Relaxed surfaces of TlAl3Gd4Nb2O16 (P21/c)

Miller indices refer to the conventional cell with roughly a = 22.2 Å, b = 5.3 Å, c = 5.3 Å, beta = 89.2°. A slab's termination, or an adsorbate's site, needn't be the most stable one. Unless it was free, the lattice is the bulk crystal's, which may come from another functional.

A (110) slab (24 Al, 32 Gd, 16 Nb, 128 O and 8 Tl atoms), relaxed in r2SCAN+rVV10 with the first 100 atoms held:
208
Lattice="5.3312 0 0 0.346 22.7418 0 0 0 38.703" pbc="T T F"
O 2.565 2.859 14.644
O 2.075 11.96 14.633
O 0.447 14.208 14.638
Al 0.338 16.096 14.663
O 5.591 17.988 14.705
O 1.137 0.607 14.834
Nb 2.7 5.208 14.777
O 2.801 6.969 14.87
Gd 3.23 17.892 15.132
O 3.802 0.518 15.211
O 4.74 11.782 15.381
Tl 0.173 8.325 15.516
Al 0.346 19.696 15.516
O 0.937 4.869 15.651
O 1.875 16.133 15.822
Gd 2.793 21.501 15.901
O 2.876 9.682 16.163
O 4.54 16.043 16.199
Nb 2.977 11.443 16.255
O 0.432 21.405 16.328
Al 5.339 0.555 16.37
O 5.23 2.443 16.394
O 3.603 4.691 16.399
O 3.112 13.791 16.389
O 1.866 19.151 16.552
Gd 2.925 2.327 16.826
Gd 5.418 13.701 16.826
O 4.532 19.066 16.906
Al 3.004 15.488 17.217
Nb 5.365 4.6 17.333
O 1.535 0.582 17.532
O 1.478 11.889 17.477
Gd 0.565 17.303 17.607
O 4.2 0.492 17.91
O 4.143 11.781 17.931
O 0.136 6.214 18.043
O 2.926 17.196 18.032
Tl 2.839 7.716 18.077
O 0.21 9.218 18.11
Al 3.012 19.087 18.077
O 3.098 20.978 18.121
O 1.534 3.651 18.222
O 1.477 14.941 18.243
Gd 5.458 20.872 18.546
O 4.143 14.851 18.621
O 4.2 3.543 18.676
Nb 0.312 10.833 18.821
Al 3.019 22.686 18.936
O 1.492 19.108 19.247
Gd 0.259 1.732 19.327
Gd 2.753 13.106 19.328
O 4.157 19.024 19.601
O 2.565 1.641 19.764
O 2.075 10.742 19.754
O 0.447 12.99 19.759
Al 0.338 14.878 19.783
O 0.26 16.77 19.825
Nb 2.7 3.99 19.898
O 2.801 5.751 19.99
O 1.483 22.131 19.954
Gd 3.23 16.674 20.252
O 4.148 22.041 20.331
O 4.74 10.564 20.502
Tl 0.173 7.107 20.637
Al 0.346 18.478 20.637
O 0.937 3.651 20.772
O 1.875 14.915 20.943
Gd 2.793 20.283 21.022
O 2.876 8.463 21.283
O 4.54 14.825 21.32
Nb 2.977 10.225 21.376
O 0.432 20.187 21.449
O 5.23 1.225 21.515
O 3.603 3.473 21.52
O 3.112 12.573 21.51
Al 0.354 22.079 21.491
O 1.866 17.932 21.673
Gd 2.925 1.109 21.946
Gd 5.418 12.483 21.947
O 4.532 17.848 22.026
Al 3.004 14.27 22.338
Nb 5.365 3.382 22.453
O 1.478 10.671 22.597
Gd 0.565 16.085 22.728
O 1.881 22.105 22.653
O 4.546 22.016 23.031
O 4.143 10.563 23.052
O 0.136 4.996 23.164
Tl 2.839 6.498 23.197
O 0.21 8 23.231
O 2.926 15.978 23.152
Al 3.012 17.869 23.197
O 3.098 19.76 23.242
O 1.534 2.433 23.343
O 1.477 13.723 23.364
O 4.143 13.633 23.741
Gd 5.458 19.653 23.666
O 4.2 2.325 23.797
Nb 0.312 9.614 23.941
Al 3.019 21.468 24.056
O 4.079 14.311 7.727
O 0.225 11.832 7.827
Nb 5.456 13.424 8.536
O 3.95 17.593 8.67
Gd 2.896 15.686 9.091
O 0.557 15.692 9.297
O 1.995 13.428 9.488
O 0.605 19.299 9.54
O 3.959 21.245 9.532
Al 5.494 17.478 9.645
Gd 2.976 19.235 9.81
Tl 5.43 10.153 10.04
O 4.712 13.062 10.254
O 3.634 1.911 10.36
Al 5.497 20.866 10.445
O 1.86 17.391 10.732
Gd 2.938 22.732 10.789
O 2.74 11.004 10.879
O 0.516 22.705 10.91
O 3.649 5.444 10.964
Nb 2.892 12.765 11.042
O 0.426 3.605 11.087
O 3.182 15.084 11.243
O 4.584 17.297 11.199
Al 5.183 1.792 11.309
O 1.826 20.511 11.468
Gd 2.696 3.498 11.638
O 0.516 7.099 11.714
Gd 5.469 15.001 11.659
Nb 5.23 5.432 11.876
O 4.563 20.301 11.884
Al 3.022 16.76 12.111
O 1.457 1.678 12.411
O 1.477 13.18 12.353
Tl 2.443 8.608 12.529
Gd 0.603 18.554 12.531
O 4.139 12.999 12.764
O 4.207 1.757 12.855
O 0.286 10.474 12.902
O 2.911 18.45 12.943
Al 3.035 20.327 12.966
O 3.185 22.222 13
O 1.496 16.166 13.128
O 1.513 4.84 13.164
Gd 5.527 22.108 13.395
O 4.207 4.792 13.489
O 4.149 16.072 13.512
Nb 0.294 12.069 13.676
Al 2.681 1.162 13.836
O 1.509 20.362 14.14
Gd 0.269 2.984 14.25
Gd 2.768 14.313 14.2
O 4.17 20.256 14.498
O 1.5 17.886 24.346
Gd 0.25 0.528 24.449
Gd 2.82 11.896 24.469
O 4.174 17.809 24.72
O 2.576 0.414 24.862
O 2.091 9.477 24.86
O 0.545 11.787 24.875
Al 0.367 13.674 24.902
O 0.249 15.553 24.935
Nb 2.685 2.759 25.052
O 2.849 4.517 25.122
O 1.511 20.891 25.079
Gd 3.27 15.466 25.336
O 4.168 20.787 25.423
O 4.728 9.489 25.637
Al 0.375 17.242 25.741
O 1.001 2.34 26.035
Tl 5.113 5.789 25.971
O 1.927 13.723 25.966
Gd 2.866 19.039 26.168
O 4.531 13.551 26.411
O 3.663 2.216 26.621
Nb 2.867 9.113 26.551
O 0.518 18.935 26.556
Al 0.358 20.813 26.587
O 5.566 22.672 26.627
O 3.188 7.381 26.749
O 1.907 16.728 26.702
O 3.25 11.369 26.897
Gd 0.265 11.312 27.045
Gd 3.242 22.603 27.013
O 4.508 16.686 27.163
Al 2.856 13.161 27.41
O 1.441 9.461 27.64
Nb 5.317 1.988 27.708
O 1.876 20.862 27.746
Gd 0.335 14.79 28.054
O 4.439 20.583 28.058
Al 2.84 16.545 28.238
O 1.318 12.794 28.325
O 3.289 14.735 28.327
O 1.492 0.976 28.623
O 5.375 3.545 28.557
Gd 5.594 18.326 28.745
O 3.193 18.37 28.669
O 4.104 0.906 28.849
Al 2.848 20.163 29.136
O 1.3 16.44 29.218
Tl 3.135 4.322 29.611
Gd 5.654 21.774 29.645
O 1.292 19.811 30.017
O 3.449 21.581 30.216
Nb 2.486 0.809 30.331
O 3.049 2.338 31.035
O 0.947 0.368 31.182

A (001) slab (12 Al, 16 Gd, 8 Nb, 64 O and 4 Tl atoms), relaxed in r2SCAN+rVV10 with the first 42 atoms held:
104
Lattice="5.2634 0 0 0 22.127 0 0 0 26.22" pbc="T T F"
Gd 2.588 20.161 11.53
Gd 2.601 5.408 11.605
O 0.416 16.462 11.59
O 0.394 1.726 11.72
Nb 0.003 14.144 11.689
Al 0.003 18.302 11.727
Al 5.261 3.575 11.828
O 0.315 9.469 11.792
Tl 2.632 10.938 11.777
O 4.948 12.408 11.763
O 4.869 20.151 11.834
Al 0 22.002 11.777
Nb 5.261 7.733 11.866
Gd 2.662 16.469 11.95
Gd 2.675 1.716 12.025
O 4.847 5.415 11.965
O 1.7 14.258 12.593
O 1.51 18.589 12.861
O 1.498 21.693 12.918
O 1.51 3.852 12.971
O 1.549 6.998 13.021
O 4.181 14.838 13.199
O 4.142 17.983 13.249
O 4.129 0.142 13.302
O 4.141 3.246 13.359
O 4.332 7.578 13.627
Gd 0.043 20.119 14.195
Gd 0.03 5.366 14.27
O 2.216 16.42 14.255
O 2.238 1.684 14.386
Tl 0 10.897 14.443
O 2.947 12.366 14.428
Nb 2.629 14.102 14.354
Al 2.629 18.26 14.392
Al 2.632 21.96 14.443
Al 2.635 3.533 14.493
Nb 2.634 7.691 14.531
O 2.317 9.427 14.457
O 3.026 20.109 14.5
O 3.048 5.374 14.63
Gd 5.233 16.427 14.615
Gd 5.22 1.674 14.69
Tl 0.337 9.292 7.255
O 3.122 13.818 7.605
O 1.493 6.986 7.735
O 4.315 18.265 8.103
O 4.304 0.053 8.181
O 4.348 3.509 8.211
O 4.259 7.582 8.305
O 2.233 16.589 8.642
Gd 0 5.62 8.801
Gd 5.156 20.33 8.824
O 2.285 1.772 9.011
Nb 2.517 14.685 8.959
Nb 2.573 7.702 9.083
O 2.14 9.45 9.079
Al 2.798 18.382 9.087
O 2.826 20.208 9.051
Al 2.794 0.044 9.209
Gd 0.025 1.882 9.274
Al 2.864 3.584 9.268
Gd 5.254 16.701 9.289
O 3.026 5.389 9.384
O 0.844 14.294 9.712
O 1.153 18.538 10.071
O 1.159 3.848 10.237
O 1.158 21.728 10.188
O 1.078 6.952 10.43
O 3.745 14.964 10.389
O 3.747 18.031 10.611
O 3.738 0.091 10.739
O 3.768 3.219 10.798
O 3.574 7.581 11.017
O 0.942 14.254 15.203
O 1.136 18.616 15.422
O 1.106 21.744 15.481
O 1.115 3.804 15.609
O 1.113 6.871 15.831
O 3.709 14.883 15.79
O 3.79 0.107 16.032
O 3.79 17.987 15.983
O 3.785 3.297 16.149
O 3.476 7.542 16.509
O 0.395 16.446 16.836
Gd 2.622 5.135 16.931
Gd 2.657 19.953 16.946
Al 0.232 18.251 16.952
Al 0.162 21.791 17.011
Al 0.167 3.454 17.133
O 4.772 12.386 17.141
Nb 5.204 14.134 17.137
O 0.194 1.627 17.169
O 4.917 20.063 17.209
Nb 5.148 7.15 17.261
Gd 2.525 1.505 17.396
Gd 2.632 16.215 17.419
O 4.865 5.247 17.578
O 1.627 14.254 17.915
O 1.717 18.327 18.009
O 1.672 21.782 18.039
O 1.683 3.57 18.117
O 4.125 14.849 18.485
O 0.49 8.017 18.615
Tl 2.968 12.544 18.965

A (21-1) slab (18 Al, 24 Gd, 12 Nb, 96 O and 6 Tl atoms), relaxed in r2SCAN+rVV10 with the first 58 atoms held:
156
Lattice="7.4917 0 0 0.3421 23.4372 0 0 0 25.9872" pbc="T T F"
O 1.66 1.51 11.128
O 2.603 18.749 11.074
Tl 0.219 12.955 11.226
Tl 3.965 12.955 11.226
O 5.928 0.962 11.324
O 5.327 7.16 11.377
O 0.387 17.212 11.524
O 3.814 4.969 11.613
O 5.764 18.944 11.633
Al 1.952 5.348 11.776
Al 5.694 5.349 11.779
O 7.571 5.718 11.939
Nb 2.217 16.629 12.027
Nb 5.959 16.63 12.03
Gd 0.515 22.993 12.009
Gd 4.322 22.972 11.95
O 6.029 3.528 12.175
O 5.163 9.768 12.206
O 6.11 14.894 12.322
O 6.284 21.468 12.346
O 2.276 9.205 12.381
O 4.124 16.94 12.53
O 1.983 20.9 12.541
O 3.812 2.043 12.651
O 1.729 3.713 12.705
O 1.921 15.042 12.745
Gd 3.93 19.4 12.899
Gd 7.719 19.386 12.858
Al 1.945 1.854 12.994
Al 5.691 1.854 12.994
Gd 0.302 7.745 13.088
Gd 4.005 7.759 13.129
O 2.311 12.103 13.242
O 0.077 1.665 13.336
O 2.503 23.432 13.282
O 2.249 6.245 13.446
O 7.6 10.206 13.458
O 5.439 5.678 13.641
O 1.956 17.94 13.606
O 5.614 12.251 13.665
O 5.353 0.18 13.812
O 6.561 17.377 13.781
Gd 3.717 4.152 13.979
Gd 7.401 4.173 14.037
Nb 2.015 10.517 13.96
Nb 5.765 10.515 13.957
O 4.153 21.427 14.048
Al 2.28 21.797 14.212
Al 6.029 21.796 14.208
O 5.959 8.201 14.354
O 0.417 22.177 14.374
O 3.845 9.933 14.463
O 6.397 19.985 14.61
O 5.454 2.746 14.663
Tl 0.267 14.191 14.761
Tl 4.013 14.191 14.761
O 2.23 2.198 14.86
O 1.629 8.396 14.913
O 2.156 14.445 7.232
O 4.103 16.358 7.803
O 2.404 23.042 7.828
Tl 0.359 10.947 7.867
O 1.833 17.776 8.047
O 7.476 4.177 8.13
O 2.006 6.021 8.112
Nb 2.062 15.847 8.243
O 7.489 15.958 8.247
Al 1.884 4.264 8.332
O 4.003 4.397 8.345
Al 5.738 4.054 8.494
Nb 5.649 15.549 8.561
Gd 0.699 21.885 8.557
Gd 4.028 21.874 8.641
O 2.106 2.483 8.684
O 1.223 8.744 8.724
O 2.484 20.279 8.838
O 5.89 7.846 8.873
O 5.734 19.592 8.928
O 0.015 0.618 9.157
O 5.587 2.422 9.172
O 5.421 13.939 9.154
Gd 3.788 18.404 9.216
Al 1.89 0.816 9.25
Gd 3.889 6.534 9.424
Gd 0.314 6.612 9.406
Gd 7.569 18.262 9.456
Al 5.735 0.691 9.594
O 6.134 22.219 9.552
O 3.833 0.476 9.691
O 6.169 10.755 9.669
O 5.942 5.043 9.965
O 3.769 8.978 9.95
O 5.607 16.807 9.994
O 2.56 15.94 10.114
O 1.732 4.448 10.184
O 1.778 11.139 10.193
Nb 5.729 9.114 10.289
Nb 1.92 9.325 10.325
O 2.016 22.369 10.327
Gd 3.629 2.978 10.435
Gd 0.049 2.995 10.461
O 0.352 20.267 10.462
Al 2.242 20.579 10.739
Al 5.963 20.56 10.66
O 2.162 6.99 10.847
O 4.143 20.922 10.805
O 7.536 8.679 11.033
O 4.202 18.363 14.942
O 2.088 20.154 15.134
O 7.581 6.222 15.185
Al 1.989 6.567 15.249
Al 5.762 6.582 15.326
Gd 3.838 0.703 15.527
O 3.881 6.882 15.524
Gd 0.255 0.73 15.554
O 2.217 4.779 15.661
Nb 2.331 17.798 15.681
Nb 5.994 18.023 15.698
O 2.207 15.96 15.82
O 2.491 22.697 15.807
O 1.662 11.192 15.88
O 6.114 10.354 15.991
O 5.783 22.105 16.021
O 0.473 18.205 16.082
O 0.055 3.235 16.295
O 5.901 16.323 16.328
Al 5.643 3.016 16.393
O 5.589 4.93 16.435
Gd 4.167 8.878 16.525
Gd 3.899 20.527 16.616
Gd 0.347 20.611 16.555
Al 2 2.892 16.734
O 5.789 1.288 16.817
O 3.874 3.095 16.831
Gd 0.449 8.74 16.776
O 6.46 13.216 16.949
O 5.989 7.556 17.058
O 5.834 19.295 17.108
O 1.75 6.868 17.152
O 2.973 18.44 17.234
O 1.781 1.229 17.304
Gd 0.204 5.27 17.346
Gd 3.532 5.259 17.433
Nb 6.113 11.592 17.446
Al 5.984 23.091 17.494
O 7.72 22.758 17.643
Nb 2.206 11.299 17.738
O 4.24 11.255 17.737
Al 2.334 22.888 17.66
O 2.419 9.379 17.945
Tl 0.374 15.98 17.854
O 2.213 21.135 17.892
O 4.243 22.966 17.855
O 1.827 4.104 18.159
O 7.604 10.716 18.194
O 1.946 12.661 18.775
